Relaxed structures from a DFT study of B on Al's site next to Si on Al's site in AlN (P63mc)

They can include metastable forms and reference structures, such as a clean host or a free molecule. Learned potentials proposed many of the starting structures, and made any amorphous part.

A periodic cell (Al148BN150Si, charge +1), relaxed in DD-r2SCAN (23.6% exact exchange):
300
Lattice="15.468 0 0 -7.734 13.3956 0 0 0 14.8518" pbc="T T T"
Al 9.311 1.692 0.02
Al 0.018 1.797 0.004
Al 3.094 1.792 -0.001
Al 6.178 1.771 0.002
Al 12.41 1.772 0.018
Al 7.744 4.445 0
Al 10.824 4.445 0.004
Al -1.55 4.457 -0.001
Al 9.275 7.141 0.001
Al -4.65 9.821 0.001
Al 7.721 9.828 0.006
Al 4.584 9.874 0.018
Al -3.108 12.517 0.005
Al 6.189 12.536 0.016
B 3.412 12.69 0.154
N 3.16 12.543 1.669
N 0 12.506 1.764
N 0.012 1.793 1.893
N 3.1 1.788 1.889
N 6.192 1.781 1.883
N 9.286 1.769 1.888
N 12.394 1.795 1.895
N -1.544 4.467 1.889
N 1.552 4.47 1.889
N 4.647 4.466 1.887
N 7.739 4.459 1.887
N 10.829 4.459 1.891
N -3.095 7.144 1.887
N 0.001 7.147 1.887
N 6.188 7.15 1.887
N 9.28 7.143 1.891
N 3.095 7.15 1.884
N -4.642 9.824 1.89
N -1.546 9.827 1.879
N 1.551 9.829 1.869
N 4.637 9.835 1.892
N 7.734 9.827 1.893
N -6.182 12.505 1.888
N -3.09 12.505 1.887
N 6.205 12.515 1.894
Al 10.849 0.907 2.447
Al 1.592 11.624 2.352
Al 4.664 11.616 2.445
Al 1.554 0.896 2.479
Al 4.639 0.896 2.479
Al 7.732 0.901 2.461
Al 13.941 0.904 2.488
Al 0.006 3.579 2.478
Al 3.097 3.576 2.475
Al 6.189 3.574 2.475
Al 9.284 3.57 2.473
Al 12.382 3.582 2.482
Al 10.827 6.25 2.475
Al -1.546 6.254 2.475
Al 1.549 6.255 2.473
Al 4.641 6.254 2.472
Al 7.733 6.25 2.473
Al -3.096 8.928 2.472
Al 0.004 8.933 2.465
Al 3.093 8.931 2.468
Al 6.188 8.933 2.474
Al 9.279 8.929 2.478
Al -4.641 11.608 2.477
Al -1.554 11.602 2.457
Al 7.745 11.61 2.481
N 7.736 0.884 4.34
N 10.836 0.883 4.332
N -1.53 11.616 4.339
N 1.567 11.636 4.268
N 4.633 11.623 4.332
N 1.551 0.894 4.369
N 4.644 0.894 4.364
N 13.928 0.897 4.37
N 0.003 3.575 4.369
N 3.097 3.574 4.366
N 6.191 3.569 4.364
N 9.283 3.566 4.362
N 12.376 3.573 4.369
N 7.733 6.249 4.365
N 10.828 6.249 4.366
N -1.545 6.254 4.365
N 1.549 6.256 4.364
N 4.641 6.254 4.364
N -3.091 8.933 4.361
N 0.004 8.938 4.352
N 3.095 8.936 4.354
N 6.186 8.935 4.363
N 9.281 8.931 4.368
N -4.636 11.611 4.365
N 7.736 11.611 4.369
Al 6.19 1.784 4.948
Al 9.287 1.78 4.936
Al 12.379 1.786 4.948
Al 0.003 7.149 4.946
Al 3.095 7.149 4.949
Al -1.543 9.825 4.94
Al 1.552 9.84 4.914
Al 4.64 9.83 4.938
Al -3.087 12.504 4.945
Al 0.017 12.501 4.931
Al 3.096 12.506 4.942
Al 6.188 12.506 4.947
Al 0.006 1.79 4.958
Al 3.097 1.789 4.953
Al -1.544 4.468 4.955
Al 1.55 4.469 4.951
Al 4.643 4.467 4.951
Al 7.737 4.464 4.952
Al 10.828 4.464 4.955
Al -3.093 7.145 4.951
Al 6.187 7.147 4.952
Al 9.28 7.143 4.952
Al -4.64 9.823 4.952
Al 7.734 9.824 4.955
Al -6.184 12.504 4.956
N -0.001 1.786 6.848
N 3.097 1.786 6.844
N 6.193 1.783 6.839
N 9.284 1.78 6.828
N 12.371 1.782 6.839
N -1.548 4.464 6.845
N 1.548 4.467 6.842
N 4.644 4.466 6.843
N 7.737 4.462 6.845
N 10.826 4.461 6.847
N -3.095 7.144 6.842
N 0 7.148 6.838
N 6.187 7.147 6.844
N 9.279 7.143 6.844
N 3.094 7.15 6.841
N -4.641 9.823 6.843
N -1.547 9.826 6.83
N 1.547 9.834 6.813
N 4.639 9.831 6.831
N 7.731 9.825 6.846
N -6.188 12.502 6.846
N -3.09 12.501 6.835
N 0.006 12.5 6.822
N 3.091 12.502 6.827
N 6.182 12.502 6.838
Al 1.548 0.893 7.429
Al 4.643 0.892 7.425
Al 7.74 0.891 7.422
Al 10.827 0.891 7.427
Al 13.919 0.892 7.431
Al 0.001 3.574 7.428
Al 3.095 3.574 7.426
Al 6.189 3.571 7.428
Al 9.281 3.565 7.43
Al 12.374 3.568 7.43
Al 10.826 6.249 7.428
Al -1.547 6.252 7.425
Al 1.547 6.255 7.424
Al 4.64 6.254 7.427
Al 7.733 6.251 7.429
Al -3.094 8.93 7.424
Al 0.002 8.935 7.414
Al 3.092 8.939 7.419
Al 6.182 8.934 7.429
Al 9.278 8.93 7.427
Al -4.64 11.609 7.426
Al -1.545 11.608 7.417
Al 1.548 11.607 7.42
Al 4.639 11.611 7.427
Al 7.73 11.611 7.43
N 1.546 0.893 9.32
N 4.643 0.891 9.32
N 7.739 0.892 9.318
N 10.824 0.885 9.32
N 13.915 0.89 9.328
N -0.001 3.572 9.319
N 3.095 3.573 9.318
N 6.188 3.568 9.322
N 9.28 3.557 9.329
N 12.371 3.562 9.326
N -1.55 6.248 9.317
N 7.73 6.248 9.323
N 10.824 6.246 9.321
N 1.546 6.254 9.315
N 4.639 6.253 9.32
N -3.096 8.929 9.318
N -0.002 8.932 9.311
N 3.091 8.939 9.318
N 6.176 8.936 9.326
N 9.275 8.93 9.32
N -4.644 11.61 9.32
N -1.551 11.608 9.309
N 1.541 11.605 9.304
N 4.632 11.613 9.318
N 7.724 11.613 9.326
Al -0.001 1.786 9.9
Al 3.093 1.787 9.898
Al 6.19 1.783 9.901
Al 9.287 1.773 9.92
Al 12.367 1.777 9.915
Al -1.549 4.462 9.901
Al 1.547 4.467 9.899
Al 4.641 4.467 9.901
Al 7.735 4.461 9.906
Al 10.825 4.46 9.905
Al -3.097 7.141 9.9
Al -0.003 7.144 9.895
Al 3.092 7.149 9.898
Al 6.184 7.148 9.906
Al 9.278 7.143 9.903
Al -4.645 9.821 9.899
Al -1.55 9.822 9.897
Al 1.541 9.825 9.904
Al 4.633 9.835 9.917
Al 7.728 9.824 9.904
Al -6.192 12.503 9.902
Al -3.096 12.5 9.899
Al -0.003 12.496 9.885
Al 3.08 12.494 9.899
Al 6.175 12.5 9.916
N -0.001 1.786 11.793
N 3.095 1.786 11.791
N 6.196 1.777 11.803
N 9.295 1.751 11.841
N 12.356 1.763 11.82
N -1.554 4.456 11.795
N 1.547 4.467 11.791
N 4.645 4.465 11.796
N 7.741 4.455 11.802
N 10.822 4.454 11.8
N -3.1 7.141 11.794
N -0.007 7.141 11.788
N 9.277 7.142 11.795
N 3.092 7.152 11.793
N 6.184 7.154 11.801
N -4.648 9.821 11.792
N -1.554 9.828 11.799
N 1.535 9.826 11.797
N 7.725 9.825 11.797
N 4.627 9.856 11.827
N -6.197 12.501 11.797
N -3.096 12.498 11.799
N -0.013 12.497 11.767
N 3.058 12.483 11.786
N 6.158 12.499 11.822
Al 10.838 0.827 12.415
Al 1.547 0.894 12.374
Al 4.636 0.892 12.371
Al 7.73 0.863 12.359
Al 13.926 0.896 12.382
Al 0.001 3.574 12.375
Al 3.094 3.574 12.374
Al 6.189 3.569 12.375
Al 9.284 3.552 12.385
Al 12.368 3.56 12.377
Al -1.552 6.245 12.373
Al 7.731 6.249 12.377
Al 10.822 6.245 12.376
Al 1.544 6.254 12.372
Al 4.637 6.255 12.376
Al -3.103 8.927 12.372
Al -0.008 8.923 12.374
Al 3.081 8.938 12.377
Al 6.174 8.944 12.385
Al 9.272 8.928 12.375
Al -4.649 11.606 12.372
Al -1.544 11.613 12.357
Al 1.517 11.609 12.404
Al 4.587 11.645 12.413
Al 7.72 11.609 12.377
N 7.733 0.767 14.293
N 1.553 0.893 14.266
N 4.64 0.892 14.264
N 13.943 0.904 14.272
N 6.199 3.549 14.267
N 9.291 3.492 14.28
N 12.363 3.543 14.27
N 0.003 3.577 14.267
N 3.098 3.575 14.266
N -1.557 6.241 14.265
N 7.728 6.243 14.271
N 10.819 6.236 14.269
N 1.547 6.256 14.263
N 4.638 6.257 14.267
N -3.097 8.94 14.265
N -0.018 8.912 14.262
N 9.267 8.931 14.269
N 3.071 8.959 14.265
N 6.147 8.975 14.278
N -4.637 11.608 14.266
N 1.363 11.613 14.274
N 7.707 11.615 14.271
N -1.491 11.664 14.295
N 10.889 0.68 14.369
N 4.474 11.768 14.368
Al 1.552 4.472 14.85
Al 4.646 4.466 14.848
Al -3.099 7.14 14.848
Al -0.007 7.134 14.849
Al 3.088 7.158 14.846
Al 6.178 7.16 14.849
Al -1.542 9.812 14.848
Al 1.514 9.84 14.833
Si 0 12.471 14.835
Al -6.193 12.505 14.85

A periodic cell (Al148BN150Si, net moment 1 μB), relaxed in DD-r2SCAN (23.6% exact exchange):
300
Lattice="15.468 0 0 -7.734 13.3956 0 0 0 14.8518" pbc="T T T"
Al 9.321 1.676 0.01
Al 12.41 1.702 0.042
Al 0.025 1.801 0.001
Al 3.095 1.794 0.001
Al 6.178 1.767 0.002
Al -1.555 4.443 0.001
Al 7.746 4.441 0
Al 10.831 4.426 0.004
Al 1.553 4.474 0
Al 9.274 7.139 0.001
Al -4.657 9.822 0.002
Al 7.71 9.843 0.006
Al 4.581 9.89 0.008
Al -6.209 12.507 0.001
Al -3.126 12.519 0.008
Al 6.132 12.571 0.041
B 3.705 12.851 0.241
N 3.181 12.552 1.719
N -0.01 12.505 1.761
N 0.016 1.796 1.895
N 3.101 1.791 1.892
N 6.191 1.782 1.885
N 9.291 1.766 1.889
N 12.402 1.815 1.929
N -1.539 4.472 1.895
N 1.555 4.471 1.892
N 4.648 4.467 1.889
N 7.74 4.458 1.889
N 10.828 4.461 1.894
N -3.095 7.144 1.889
N 0.001 7.145 1.89
N 6.189 7.149 1.889
N 9.28 7.142 1.892
N 3.096 7.15 1.886
N -4.642 9.824 1.892
N -1.548 9.825 1.878
N 1.549 9.825 1.866
N 4.639 9.84 1.893
N 7.736 9.826 1.896
N -6.176 12.507 1.894
N -3.094 12.506 1.891
N 6.227 12.512 1.928
Al 1.609 11.635 2.323
Al 1.554 0.897 2.48
Al 4.64 0.897 2.479
Al 7.738 0.897 2.454
Al 10.864 0.902 2.458
Al 13.939 0.903 2.494
Al 0.007 3.579 2.478
Al 3.098 3.578 2.476
Al 6.191 3.573 2.473
Al 9.286 3.563 2.469
Al 12.384 3.587 2.487
Al 7.733 6.25 2.472
Al 10.825 6.248 2.474
Al -1.545 6.255 2.475
Al 1.55 6.257 2.473
Al 4.642 6.256 2.471
Al -3.097 8.928 2.471
Al 0.006 8.935 2.461
Al 3.095 8.938 2.462
Al 6.185 8.938 2.47
Al 9.278 8.928 2.476
Al -4.641 11.608 2.478
Al -1.553 11.603 2.453
Al 4.669 11.629 2.457
Al 7.752 11.609 2.486
N 7.736 0.884 4.337
N 10.836 0.891 4.348
N -1.531 11.616 4.338
N 1.566 11.636 4.262
N 4.64 11.619 4.349
N 1.554 0.895 4.372
N 4.645 0.894 4.365
N 13.933 0.9 4.381
N 0.005 3.578 4.371
N 3.098 3.575 4.367
N 6.191 3.569 4.364
N 9.283 3.567 4.361
N 12.377 3.582 4.378
N 7.734 6.249 4.366
N -1.545 6.257 4.367
N 1.55 6.257 4.364
N 4.642 6.254 4.364
N 10.827 6.251 4.367
N -3.091 8.933 4.362
N 0.004 8.938 4.351
N 3.096 8.936 4.352
N 6.189 8.933 4.364
N 9.282 8.929 4.369
N -4.633 11.609 4.368
N 7.745 11.608 4.378
Al 6.193 1.783 4.945
Al 9.287 1.781 4.935
Al 12.381 1.79 4.947
Al 6.188 7.148 4.95
Al 0.004 7.152 4.945
Al 3.096 7.152 4.946
Al -1.543 9.825 4.937
Al 1.553 9.846 4.905
Al 4.641 9.83 4.938
Al -3.085 12.503 4.944
Al 0.021 12.499 4.923
Al 3.097 12.507 4.933
Al 6.193 12.505 4.946
Al 0.008 1.792 4.959
Al 3.098 1.789 4.953
Al -1.543 4.471 4.956
Al 1.551 4.471 4.951
Al 4.645 4.468 4.951
Al 7.738 4.463 4.95
Al 10.828 4.465 4.954
Al -3.093 7.145 4.951
Al 9.281 7.143 4.952
Al -4.64 9.822 4.952
Al 7.736 9.823 4.955
Al -6.181 12.504 4.957
N 0.003 1.788 6.849
N 3.098 1.787 6.844
N 6.193 1.783 6.836
N 9.282 1.782 6.828
N 12.372 1.784 6.839
N -1.547 4.467 6.846
N 1.55 4.469 6.842
N 4.644 4.467 6.843
N 7.736 4.463 6.844
N 10.825 4.463 6.847
N -3.096 7.144 6.843
N 0 7.148 6.837
N 3.095 7.15 6.838
N 6.188 7.146 6.843
N 9.28 7.143 6.845
N -4.641 9.823 6.844
N -1.548 9.825 6.829
N 1.546 9.834 6.808
N 4.64 9.827 6.831
N 7.732 9.823 6.847
N -6.186 12.503 6.847
N -3.091 12.502 6.834
N 0.005 12.5 6.817
N 3.09 12.501 6.823
N 6.186 12.502 6.839
Al 1.549 0.893 7.429
Al 4.644 0.892 7.424
Al 7.739 0.89 7.418
Al 10.827 0.89 7.422
Al 13.92 0.892 7.427
Al 0.002 3.576 7.428
Al 3.096 3.575 7.426
Al 6.19 3.571 7.427
Al 9.281 3.565 7.43
Al 12.374 3.569 7.429
Al 10.826 6.249 7.43
Al -1.547 6.253 7.427
Al 1.548 6.256 7.423
Al 4.64 6.255 7.426
Al 7.733 6.25 7.43
Al -3.093 8.93 7.425
Al 0.003 8.937 7.413
Al 3.091 8.939 7.415
Al 6.182 8.934 7.429
Al 9.278 8.929 7.43
Al -4.64 11.609 7.427
Al -1.545 11.608 7.414
Al 1.548 11.608 7.416
Al 4.638 11.611 7.421
Al 7.731 11.611 7.429
N 1.548 0.892 9.317
N 4.642 0.891 9.318
N 7.736 0.891 9.311
N 10.822 0.884 9.313
N 13.917 0.891 9.321
N 0 3.575 9.317
N 3.095 3.573 9.317
N 6.188 3.568 9.321
N 9.28 3.559 9.327
N 12.371 3.563 9.322
N -1.551 6.248 9.318
N 7.73 6.248 9.323
N 10.823 6.245 9.323
N 1.546 6.254 9.314
N 4.639 6.253 9.319
N -3.097 8.928 9.319
N -0.005 8.931 9.308
N 3.09 8.937 9.312
N 6.178 8.935 9.323
N 9.274 8.929 9.322
N -4.645 11.609 9.32
N -1.554 11.606 9.305
N 1.538 11.604 9.298
N 4.63 11.612 9.31
N 7.725 11.611 9.322
Al -0.001 1.787 9.896
Al 3.093 1.787 9.899
Al 6.19 1.782 9.901
Al 9.286 1.772 9.916
Al 12.365 1.775 9.912
Al -1.551 4.459 9.905
Al 1.546 4.468 9.9
Al 4.641 4.467 9.902
Al 7.736 4.46 9.907
Al 10.827 4.456 9.91
Al -3.098 7.14 9.904
Al -0.004 7.144 9.897
Al 6.184 7.148 9.907
Al 9.277 7.142 9.907
Al 3.091 7.15 9.899
Al -4.646 9.821 9.903
Al -1.55 9.823 9.899
Al 1.541 9.825 9.903
Al 4.632 9.835 9.913
Al 7.726 9.826 9.909
Al -6.196 12.502 9.905
Al -3.098 12.499 9.9
Al -0.004 12.496 9.883
Al 3.079 12.493 9.904
Al 6.173 12.5 9.912
N 0.005 1.79 11.78
N 3.095 1.787 11.79
N 6.193 1.777 11.801
N 9.286 1.755 11.825
N 12.356 1.76 11.805
N 10.824 4.45 11.804
N -1.556 4.451 11.797
N 1.548 4.468 11.79
N 4.645 4.466 11.795
N 7.74 4.456 11.802
N -3.101 7.139 11.796
N -0.01 7.137 11.787
N 9.277 7.141 11.798
N 3.091 7.15 11.792
N 6.185 7.152 11.801
N -4.651 9.821 11.794
N -1.557 9.827 11.8
N 1.533 9.819 11.789
N 4.628 9.846 11.812
N 7.723 9.829 11.801
N -6.202 12.502 11.798
N -3.102 12.498 11.798
N -0.023 12.499 11.758
N 3.052 12.479 11.784
N 6.157 12.5 11.805
Al 10.831 0.827 12.425
Al 1.544 0.895 12.376
Al 4.635 0.891 12.373
Al 7.731 0.86 12.36
Al 13.929 0.897 12.374
Al 9.284 3.547 12.387
Al 12.369 3.544 12.394
Al 0.001 3.572 12.376
Al 3.094 3.575 12.375
Al 6.189 3.567 12.376
Al -1.554 6.239 12.377
Al 7.73 6.248 12.38
Al 10.821 6.239 12.381
Al 1.543 6.254 12.374
Al 4.637 6.256 12.377
Al -3.105 8.926 12.375
Al -0.009 8.922 12.379
Al 3.081 8.941 12.377
Al 6.171 8.945 12.387
Al 9.267 8.93 12.38
Al -4.656 11.607 12.376
Al -1.548 11.614 12.362
Al 1.509 11.606 12.414
Al 4.586 11.638 12.423
Al 7.707 11.617 12.393
N 13.982 0.926 14.243
N 1.257 11.552 14.241
N 10.871 0.732 14.331
N 7.717 0.762 14.292
N 1.562 0.897 14.267
N 4.635 0.895 14.265
N 6.198 3.548 14.268
N 9.284 3.492 14.28
N 12.37 3.522 14.284
N 0.011 3.583 14.268
N 3.1 3.577 14.267
N -1.562 6.231 14.268
N 7.727 6.24 14.272
N 10.817 6.228 14.273
N 1.547 6.255 14.265
N 4.638 6.256 14.267
N -3.105 8.935 14.267
N -0.033 8.891 14.264
N 9.261 8.931 14.273
N 3.065 8.952 14.265
N 6.147 8.968 14.278
N -4.651 11.609 14.269
N 7.695 11.63 14.284
N -1.534 11.663 14.297
N 4.522 11.72 14.33
Al 4.648 4.467 14.849
Al -3.102 7.134 14.849
Al 3.087 7.16 14.846
Al 6.177 7.163 14.85
Al -1.548 9.812 14.844
Al 1.501 9.834 14.828
Si -0.026 12.459 14.827
Al -0.013 7.123 14.85

A periodic cell (Al148BN150Si, charge -1), relaxed in DD-r2SCAN (23.6% exact exchange):
300
Lattice="15.468 0 0 -7.734 13.3956 0 0 0 14.8518" pbc="T T T"
Al 9.321 1.674 0.003
Al 3.098 1.795 0.003
Al 6.177 1.766 0.004
Al -1.565 4.421 0.002
Al 7.747 4.442 0.001
Al 10.84 4.404 0.004
Al 1.555 4.476 0.002
Al -0.016 7.118 -0.001
Al 9.273 7.138 0.001
Al 6.178 7.164 -0.001
Al -4.663 9.823 0.003
Al 4.578 9.892 -0.001
Al 7.696 9.862 0.006
Al -6.233 12.51 0.002
Al -3.134 12.519 0.009
Al 12.416 1.561 0.08
Al 6.013 12.647 0.079
B 3.851 12.936 0.265
N -0.016 12.505 1.761
N 3.172 12.548 1.751
N 0.018 1.797 1.897
N 3.103 1.793 1.895
N 6.19 1.783 1.887
N 9.29 1.767 1.889
N -1.536 4.477 1.899
N 1.557 4.473 1.895
N 4.649 4.467 1.89
N 7.739 4.459 1.892
N 10.826 4.466 1.898
N -3.096 7.144 1.891
N 0.001 7.145 1.892
N 3.097 7.149 1.889
N 6.188 7.149 1.891
N 9.279 7.142 1.893
N -4.642 9.823 1.894
N -1.55 9.825 1.88
N 1.547 9.822 1.867
N 4.639 9.84 1.893
N 7.739 9.821 1.9
N -6.17 12.508 1.898
N -3.095 12.507 1.893
N 12.406 1.836 1.975
N 6.248 12.505 1.975
Al 1.617 11.639 2.317
Al 1.552 0.896 2.478
Al 4.64 0.896 2.479
Al 7.742 0.896 2.45
Al 10.873 0.893 2.455
Al 13.934 0.9 2.501
Al 0.005 3.578 2.477
Al 3.099 3.578 2.476
Al 6.192 3.573 2.473
Al 9.289 3.56 2.467
Al 12.384 3.596 2.49
Al 7.733 6.25 2.472
Al 10.824 6.248 2.472
Al -1.544 6.255 2.474
Al 1.551 6.258 2.473
Al 4.643 6.257 2.471
Al -3.097 8.928 2.471
Al 0.007 8.936 2.46
Al 3.097 8.943 2.458
Al 6.183 8.943 2.467
Al 9.277 8.927 2.475
Al -4.64 11.609 2.478
Al -1.552 11.604 2.452
Al 4.665 11.642 2.453
Al 7.76 11.605 2.49
N 7.735 0.884 4.337
N -1.532 11.615 4.338
N 1.56 11.633 4.266
N 1.557 0.895 4.373
N 4.645 0.894 4.366
N 10.832 0.894 4.356
N 13.938 0.903 4.393
N 0.006 3.58 4.373
N 3.1 3.576 4.369
N 6.191 3.57 4.365
N 9.282 3.57 4.362
N 12.378 3.595 4.387
N 7.734 6.25 4.367
N -1.544 6.261 4.368
N 1.55 6.258 4.366
N 4.642 6.253 4.365
N 10.827 6.254 4.368
N -3.091 8.933 4.363
N 0.002 8.938 4.351
N 3.096 8.935 4.352
N 6.19 8.932 4.364
N 9.285 8.927 4.37
N -4.63 11.608 4.369
N 4.641 11.614 4.357
N 7.756 11.602 4.387
Al 6.194 1.783 4.943
Al 9.288 1.781 4.932
Al 12.38 1.795 4.936
Al 1.552 4.472 4.95
Al 7.739 4.464 4.949
Al 6.189 7.148 4.949
Al 0.003 7.153 4.945
Al 3.096 7.153 4.944
Al -1.542 9.826 4.937
Al 1.552 9.847 4.903
Al 4.642 9.831 4.935
Al -3.085 12.503 4.944
Al 0.021 12.498 4.922
Al 3.097 12.507 4.924
Al 6.196 12.503 4.935
Al 0.01 1.793 4.959
Al 3.099 1.789 4.952
Al -1.542 4.474 4.956
Al 4.645 4.469 4.951
Al 10.827 4.468 4.955
Al -3.094 7.145 4.951
Al 9.281 7.144 4.953
Al -4.64 9.822 4.952
Al 7.737 9.821 4.955
Al -6.178 12.503 4.958
N 0.007 1.791 6.849
N 3.1 1.788 6.843
N 6.191 1.784 6.835
N 9.278 1.785 6.826
N 12.372 1.787 6.833
N -1.545 4.47 6.846
N 1.552 4.47 6.841
N 4.645 4.467 6.843
N 7.735 4.464 6.843
N 10.823 4.466 6.847
N -3.096 7.145 6.845
N 0 7.149 6.838
N 3.095 7.149 6.837
N 6.188 7.145 6.842
N 9.28 7.143 6.847
N -4.641 9.822 6.846
N -1.549 9.825 6.83
N 1.545 9.832 6.807
N 4.64 9.824 6.83
N 7.734 9.82 6.847
N -6.182 12.503 6.847
N -3.091 12.501 6.836
N 0.003 12.5 6.816
N 3.088 12.5 6.818
N 6.188 12.501 6.833
Al 1.551 0.893 7.427
Al 4.645 0.892 7.424
Al 7.739 0.89 7.416
Al 10.827 0.89 7.412
Al 13.919 0.892 7.416
Al 0.002 3.578 7.426
Al 3.096 3.575 7.426
Al 6.19 3.571 7.427
Al 9.281 3.566 7.429
Al 12.374 3.57 7.424
Al 10.825 6.248 7.434
Al -1.547 6.253 7.429
Al 1.548 6.257 7.423
Al 4.64 6.255 7.426
Al 7.733 6.25 7.43
Al -3.094 8.93 7.428
Al 0.003 8.937 7.414
Al 3.091 8.939 7.413
Al 6.183 8.934 7.428
Al 9.277 8.93 7.433
Al -4.64 11.609 7.43
Al -1.544 11.608 7.416
Al 1.549 11.608 7.411
Al 4.638 11.612 7.411
Al 7.731 11.611 7.424
N 1.552 0.89 9.312
N 4.642 0.89 9.318
N 7.733 0.89 9.306
N 10.82 0.885 9.3
N 13.919 0.892 9.308
N 0 3.579 9.311
N 3.095 3.574 9.316
N 6.188 3.568 9.32
N 9.28 3.562 9.323
N 12.371 3.565 9.314
N -1.552 6.247 9.321
N 7.73 6.248 9.323
N 10.823 6.245 9.326
N 1.545 6.255 9.314
N 4.639 6.253 9.318
N -3.098 8.928 9.321
N -0.006 8.931 9.309
N 3.087 8.935 9.307
N 6.18 8.933 9.32
N 9.273 8.929 9.325
N -4.646 11.609 9.322
N -1.556 11.605 9.306
N 1.535 11.602 9.292
N 4.629 11.61 9.298
N 7.726 11.611 9.314
Al 0.002 1.788 9.884
Al 3.092 1.786 9.9
Al 6.191 1.781 9.902
Al 9.285 1.772 9.91
Al 12.365 1.774 9.904
Al -1.554 4.455 9.909
Al 1.545 4.468 9.901
Al 4.641 4.467 9.903
Al 7.737 4.46 9.908
Al 10.829 4.453 9.914
Al -3.098 7.139 9.909
Al -0.005 7.143 9.901
Al 6.184 7.15 9.908
Al 9.277 7.142 9.911
Al 3.091 7.151 9.9
Al -4.648 9.822 9.907
Al -1.551 9.822 9.903
Al 1.541 9.826 9.904
Al 4.632 9.834 9.907
Al 7.724 9.831 9.913
Al -6.201 12.502 9.909
Al -3.099 12.499 9.903
Al -0.003 12.496 9.884
Al 3.08 12.494 9.897
Al 6.171 12.5 9.905
N 0.018 1.798 11.757
N 3.097 1.788 11.789
N 6.191 1.778 11.8
N 9.276 1.761 11.807
N 12.355 1.757 11.785
N -1.559 4.446 11.799
N 10.827 4.445 11.807
N 1.549 4.469 11.789
N 4.645 4.466 11.795
N 7.738 4.457 11.8
N -3.102 7.137 11.8
N -0.012 7.135 11.789
N 3.09 7.148 11.79
N 9.277 7.141 11.802
N 6.185 7.15 11.799
N -4.653 9.821 11.798
N -1.559 9.826 11.802
N 1.532 9.818 11.788
N 4.627 9.835 11.796
N 7.721 9.833 11.804
N -6.208 12.503 11.801
N -3.105 12.497 11.8
N -0.025 12.499 11.756
N 3.049 12.478 11.767
N 6.153 12.501 11.786
Al 10.824 0.829 12.423
Al 1.542 0.897 12.377
Al 4.634 0.891 12.376
Al 7.733 0.861 12.362
Al 13.938 0.902 12.357
Al 9.283 3.544 12.389
Al 12.37 3.523 12.417
Al 0.001 3.568 12.378
Al 3.093 3.575 12.376
Al 6.19 3.567 12.377
Al -1.557 6.232 12.383
Al 7.729 6.248 12.383
Al 10.821 6.232 12.387
Al 1.543 6.254 12.376
Al 4.637 6.257 12.378
Al -3.108 8.925 12.38
Al -0.008 8.922 12.382
Al 3.082 8.941 12.379
Al 6.168 8.947 12.389
Al 9.262 8.933 12.386
Al -4.664 11.609 12.381
Al -1.548 11.614 12.367
Al 1.515 11.611 12.419
Al 4.584 11.632 12.422
Al 7.689 11.628 12.417
N 14.044 0.962 14.191
N 1.232 11.538 14.235
N 10.813 0.747 14.288
N 7.702 0.761 14.291
N 1.576 0.901 14.267
N 4.635 0.895 14.267
N 6.196 3.548 14.269
N 9.275 3.497 14.279
N 12.372 3.492 14.299
N 0.022 3.594 14.268
N 3.103 3.579 14.268
N -1.565 6.223 14.272
N 7.725 6.239 14.274
N 10.816 6.222 14.277
N 1.547 6.254 14.266
N 4.638 6.254 14.268
N -3.109 8.933 14.271
N -0.038 8.884 14.266
N 3.059 8.938 14.264
N 9.255 8.933 14.277
N 6.147 8.957 14.277
N -4.66 11.61 14.272
N 7.67 11.646 14.299
N -1.545 11.662 14.299
N 4.506 11.663 14.288
Al 0.038 1.809 14.847
Al 3.086 7.158 14.848
Al -1.55 9.811 14.845
Al 1.502 9.832 14.828
Si -0.032 12.459 14.826
Al 4.65 4.467 14.85
Al -3.104 7.128 14.85
